Relaxed structures: bilayer NbNi2Te2

The layers stand free in vacuum.

The bilayer (4 Nb, 8 Ni and 8 Te atoms), relaxed in r2SCAN+rVV10:
20
Lattice="3.604 0 0 0 6.3963 0 0 0 29.16" pbc="T T F"
Te 0.901 2.58 7.545
Te 2.703 5.782 7.854
Ni 0.901 0.633 9.133
Ni 0.901 4.531 9.122
Nb 2.703 2.578 9.782
Nb 2.703 5.776 10.745
Ni 0.901 1.334 11.418
Ni 0.901 3.825 11.399
Te 2.703 2.594 12.685
Te 0.901 5.771 12.976
Te 2.703 0.626 16.184
Te 0.901 3.803 16.475
Ni 2.703 5.062 17.742
Ni 2.703 2.571 17.761
Nb 0.901 0.621 18.415
Nb 0.901 3.819 19.378
Ni 2.703 1.866 20.038
Ni 2.703 5.763 20.027
Te 0.901 0.614 21.306
Te 2.703 3.816 21.615

One layer alone (2 Nb, 4 Ni and 4 Te atoms), relaxed in r2SCAN+rVV10:
10
Lattice="3.604 0 0 0 6.3963 0 0 0 29.16" pbc="T T F"
Te 2.703 0.618 16.173
Te 0.901 3.816 16.481
Ni 2.703 2.567 17.755
Ni 2.703 5.064 17.754
Nb 0.901 0.618 18.412
Nb 0.901 3.816 19.376
Ni 2.703 1.865 20.034
Ni 2.703 5.765 20.033
Te 0.901 0.616 21.308
Te 2.703 3.815 21.615
